Relaxed point defects in Cu2HgSnSe4 (I-42m)

Each is one defect in a periodic cell, named by the atoms that it adds and removes. Nearby atoms may have rearranged, and its site needn't be the most stable one. Unless it was free, the lattice is the bulk crystal's, which may come from another functional.

One interstitial S atom (Cu12Hg6SSe24Sn6, charge -2), loosely relaxed in r2SCAN:
49
Lattice="2.9321 -8.7962 -5.7412 2.9321 8.7962 -5.7412 8.7962 -2.9321 5.7412" pbc="T T T"
Cu 5.785 -2.928 -8.595
Cu 5.976 2.921 -8.466
Se 7.427 1.235 -7.508
Se 7.323 -4.351 -7.366
Se 4.445 -1.42 -7.28
Se 4.506 4.487 -7.337
Se 10.371 -1.382 -7.046
Hg 2.971 3.024 -5.76
Sn 5.901 -5.763 -5.728
Hg 2.946 -2.948 -5.7
Sn 5.902 0.067 -5.722
Hg 8.819 -2.932 -5.601
Sn 11.762 0.017 -5.501
Se 7.238 4.09 -4.256
Se 4.161 7.265 -4.247
Se 7.34 -7.015 -4.106
Se 4.437 -4.435 -4.099
Se 7.279 -1.372 -4.054
Se 4.374 1.43 -4.111
Se 10.364 -4.439 -4.009
Se 13.298 -1.406 -4.023
Se 10.32 1.499 -3.983
Cu 6.006 -8.873 -3.174
Cu 5.886 -2.96 -2.894
Cu 2.809 0.067 -2.927
Cu 11.831 -2.912 -2.85
Cu 8.797 0.036 -2.819
Cu 5.795 2.859 -2.81
Cu 8.83 -5.779 -2.734
Cu 11.737 3.003 -2.742
Se 4.22 -1.573 -1.927
Se 10.05 4.427 -1.768
Se 10.29 -1.483 -1.655
Se 7.383 -4.273 -1.562
Se 7.341 1.49 -1.551
Se 1.547 1.57 -1.575
Se 10.179 -7.391 -1.526
Hg 5.821 -0.072 -0.177
Hg 5.922 -6.039 -0.126
Sn 8.916 -2.908 0.008
Sn 8.82 2.967 0.036
Sn 3.053 -2.828 0.061
S 4.505 -1.436 1.482
Se 10.216 -4.403 1.627
Se 7.671 -1.515 1.649
Se 10.205 1.492 1.663
Cu 5.828 -2.942 2.492
Cu 8.832 0.07 2.987
Hg 8.663 -2.944 5.589

One interstitial S atom (Cu12Hg6SSe24Sn6), loosely relaxed in r2SCAN:
49
Lattice="2.9321 -8.7962 -5.7412 2.9321 8.7962 -5.7412 8.7962 -2.9321 5.7412" pbc="T T T"
Cu 5.868 -2.954 -8.607
Se 7.298 -4.435 -7.367
Se 10.373 -1.536 -7.407
Se 4.525 -1.332 -7.445
Se 4.246 4.522 -7.402
Se 8.218 0.744 -7.018
S 6.421 2.298 -6.936
Hg 3.003 -2.858 -5.867
Sn 5.843 -5.87 -5.788
Sn 5.911 0.101 -5.761
Sn 5.851 5.736 -5.779
Hg 2.979 -8.777 -5.734
Hg 8.723 -2.855 -5.692
Hg 2.99 2.87 -5.653
Se 7.368 -7.272 -4.251
Se 4.397 -4.437 -4.196
Se 13.108 -1.438 -4.21
Se 4.448 7.206 -4.196
Se 10.305 -4.413 -4.138
Se 7.209 -1.451 -4.039
Se 10.385 1.35 -3.988
Se 4.403 1.35 -4.002
Se 7.272 4.418 -4.048
Cu 6.11 -9.018 -3.246
Cu 2.687 -5.695 -3.072
Cu 8.809 -5.858 -2.916
Cu 5.805 -2.997 -2.864
Cu 11.725 -2.921 -2.89
Cu 8.784 -0.079 -2.869
Cu 2.861 -0.064 -2.839
Cu 5.832 2.892 -2.833
Se 10.209 -7.357 -1.659
Se 7.364 -4.384 -1.665
Se 1.477 1.506 -1.665
Se 7.415 1.499 -1.665
Se 4.3 -1.584 -1.639
Se 10.254 -1.512 -1.616
Se 10.2 4.395 -1.592
Sn 8.769 -8.782 -0.054
Hg 5.891 -0.059 -0.131
Sn 8.805 -2.934 -0.048
Sn 8.784 2.927 0.006
Hg 6.153 -5.691 0.263
Se 10.215 -4.377 1.559
Se 7.385 -1.51 1.576
Se 10.212 1.515 1.631
Cu 8.723 -5.727 2.846
Cu 5.923 -2.97 2.792
Cu 8.77 0.01 2.85

One interstitial S atom (Cu12Hg6SSe24Sn6, charge -1, atomic moments summing to 0.8 μB), loosely relaxed in r2SCAN:
49
Lattice="2.9321 -8.7962 -5.7412 2.9321 8.7962 -5.7412 8.7962 -2.9321 5.7412" pbc="T T T"
Cu 6.085 -2.758 -8.514
Se 4.495 -1.365 -7.376
Se 4.468 4.496 -7.398
Se 7.349 -4.377 -7.268
Se 10.277 -1.408 -7.318
Se 7.301 1.466 -7.341
Hg 2.986 -2.959 -5.813
Sn 5.883 -5.84 -5.718
Sn 5.878 0.034 -5.716
Hg 8.937 -2.993 -5.61
Se 4.307 1.419 -4.215
Se 7.2 4.476 -4.194
Se 7.316 -7.235 -4.113
Se 10.401 -4.537 -4.066
Se 4.459 -4.425 -4.116
Se 7.298 -1.434 -4.135
Se 13.183 -1.416 -4.122
Se 10.343 1.426 -4.14
Se 4.514 7.432 -4.138
Cu 5.593 3.077 -3.092
Cu 2.944 -5.844 -2.879
Cu 5.891 -2.934 -2.873
Cu 11.744 -2.899 -2.869
Cu 2.813 0.013 -2.928
Cu 8.759 0.067 -2.927
Cu 5.916 -8.717 -2.832
Cu 8.823 -5.862 -2.816
Cu 8.594 5.657 -2.667
Se 7.283 1.762 -2.084
Se 10.266 -7.427 -1.655
Se 4.318 -1.478 -1.739
Se 10.186 -1.496 -1.694
Se 7.406 -4.305 -1.604
Se 1.511 1.532 -1.585
Se 10.114 4.133 -1.501
Hg 5.677 0.244 -0.369
Hg 11.63 0.094 -0.091
Hg 11.623 5.781 -0.09
Sn 8.84 -8.786 -0.005
Hg 5.916 -5.812 0.011
Sn 2.918 -2.834 -0.036
Sn 8.793 -2.863 0.09
Sn 8.68 2.561 0.067
S 7.956 0.257 0.648
Se 10.274 -4.453 1.529
Se 10.558 1.648 1.775
Se 7.652 -2.151 2.268
Cu 8.906 -0.011 2.647
Cu 8.793 -5.829 2.868
